Crystal record: Ba4Si2Te5S3 (P1)

This crystal was modelled from Sr2SiS4 (Ama2; itself a constructed crystal) by replacing Sr by Ba, then replacing 62.5% of the S by Te in an ordered pattern.

Structure relaxed by r2SCAN in the program VASP. Also run on that structure: the hybrid HSE06 (VASP).

Computing times, on virtual CPUs of a shared Intel Xeon server
Method | k-points | One run
r2SCAN (VASP) | 3×5×5 | not given
r2SCAN (GPAW) | 3×5×5 | 15 min on 8 CPUs
SCAN (VASP) | 3×5×5 | not given
TASK (VASP) | 3×5×5 | not given
HSE06 (VASP) | 2×3×3 | not given
One run is the wall time to compute the 14-atom cell from scratch, at fixed geometry with those k-points, plus any analysis of its bands, orbitals and charges, which differs between methods. Semilocal runs correct the energies, forces and stresses of HSE06 (VASP) for a coarse k-mesh, and a single run's time leaves them out.

Spin-orbit coupling is left out of the properties listed below, though the crystal holds Te. The formation energy's elemental references include the S8 molecule. The HSE06 k-mesh is coarse, which can put its gap about 0.05 eV off.

Triclinic, P1 (No. 1), with a = 6.991 Å, b = 7.040 Å, c = 10.881 Å, α = 90.6°, β = 90.1°, γ = 111.4°
Si (0.688, 0.224, 0.7504), (0.236, 0.704, 0.2613)
S (0.740, 0.945, 0.7479), (0.942, 0.731, 0.2488), (0.399, 0.864, 0.4174)
Te (0.304, 0.144, 0.7479), (0.167, 0.323, 0.2598), (0.857, 0.428, 0.9372), (0.429, 0.850, 0.0664), (0.848, 0.423, 0.5624)
Ba (0.976, 0.976, 0.0037), (0.972, 0.966, 0.4951), (0.297, 0.637, 0.7459), (0.639, 0.278, 0.2558)

Property | Method and value
Band gap (eV) | r2SCAN gives 2.17, HSE06 gives 2.61
Formation energy (eV/atom) | r2SCAN gives −1.505
Volume per atom (Å³) | r2SCAN gives 35.62
Harmonic-mean electron mass (m_e) | r2SCAN gives 0.657

In r2SCAN the gap is direct; the valence edge is mainly Te p; the conduction edge is mainly Si s and Te p. The hybrid DD-r2SCANH in the program VASP has no result, as it needs a permittivity, and no sound one was reached.

At 0 K, the machine-learned potential PET-OMat-S finds no imaginary vibration in a supercell of 56 atoms. Its r2SCAN energy of mixing from Ba2SiS4 and Ba2SiTe4 in the Ama2 structure is −19 meV/atom.